Relaxed crystal structures

Ca2BiVO6 (Cmcm), relaxed in r2SCAN:
{"group": "Cmcm", "cell": {"a": 8.904, "b": 13.012, "c": 5.7}, "sites": [["Bi", "4c", 0, 0.0796, 0.25], ["Ca", "8g", 0.1976, 0.401, 0.25], ["V", "4c", 0, 0.6899, 0.25], ["O", "8e", 0.15, 0, 0], ["O", "8f", 0, 0.3874, -0.0046], ["O", "8g", 0.1578, 0.762, 0.25]]}

PbBi2O3(TeO3) (Cmc21), relaxed in r2SCAN:
{"group": "Cmc2_1", "cell": {"a": 7.887, "b": 13.35, "c": 6.109}, "sites": [["Pb", "4a", 0, 0.1714, 0], ["Bi", "8b", 0.254, 0.9147, 0.009], ["Te", "4a", 0, 0.3315, 0.5214], ["O", "4a", 0, 0.1322, 0.4265], ["O", "4a", 0, 0.4572, 0.6652], ["O", "8b", 0.1902, 0.9456, 0.3569], ["O", "8b", 0.1809, 0.2782, 0.6878]]}

SrBi2O3(TeO3) (Cmc21), relaxed in r2SCAN:
{"group": "Cmc2_1", "cell": {"a": 7.694, "b": 13.82, "c": 6.033}, "sites": [["Sr", "4a", 0, 0.179, 0], ["Bi", "8b", 0.2553, 0.921, 0.0012], ["Te", "4a", 0, 0.3291, 0.5155], ["O", "4a", 0, 0.1293, 0.4098], ["O", "4a", 0, 0.4514, 0.6558], ["O", "8b", 0.1939, 0.9452, 0.3523], ["O", "8b", 0.184, 0.2773, 0.6854]]}

LaBi2SbO6 (Cmc21), relaxed in PBEsol:
{"group": "Cmc2_1", "cell": {"a": 7.546, "b": 13.711, "c": 5.84}, "sites": [["La", "4a", 0, 0.1841, 0], ["Bi", "8b", 0.2652, 0.9203, -0.0019], ["Sb", "4a", 0, 0.3318, 0.4991], ["O", "4a", 0, 0.1259, 0.3913], ["O", "4a", 0, 0.457, 0.6754], ["O", "8b", 0.1919, 0.9386, 0.3721], ["O", "8b", 0.1899, 0.2748, 0.6976]]}

Ba2BiVO6 (Cmc21), relaxed in PBEsol:
{"group": "Cmc2_1", "cell": {"a": 9.963, "b": 12.635, "c": 5.828}, "sites": [["Bi", "4a", 0, 0.0784, 0], ["Ba", "8b", 0.1972, 0.3887, 0.0286], ["V", "4a", 0, 0.3111, 0.5789], ["O", "4a", 0, 0.307, 0.2856], ["O", "4a", 0, 0.438, 0.6859], ["O", "8b", 0.1395, 0.2521, 0.6946], ["O", "8b", 0.136, 0.0076, 0.2631]]}

Ba2BiO2(AsO4) (Cmc21), relaxed in PBEsol:
{"group": "Cmc2_1", "cell": {"a": 9.958, "b": 12.686, "c": 5.854}, "sites": [["Bi", "4a", 0, 0.0774, 0], ["Ba", "8b", 0.1977, 0.389, 0.0232], ["As", "4a", 0, 0.3139, 0.5679], ["O", "4a", 0, 0.3076, 0.2784], ["O", "4a", 0, 0.4409, 0.671], ["O", "8b", 0.1403, 0.2553, 0.6774], ["O", "8b", 0.1361, 0.0056, 0.261]]}

Ba2LaVO6 (Cmc21), relaxed in PBEsol:
{"group": "Cmc2_1", "cell": {"a": 9.954, "b": 12.33, "c": 5.834}, "sites": [["La", "4a", 0, 0.0903, 0], ["Ba", "8b", 0.1971, 0.3966, 0.0298], ["V", "4a", 0, 0.2979, 0.5788], ["O", "4a", 0, 0.2769, 0.2867], ["O", "4a", 0, 0.433, 0.6523], ["O", "8b", 0.135, 0.2409, 0.7166], ["O", "8b", 0.1439, 0.0101, 0.2643]]}
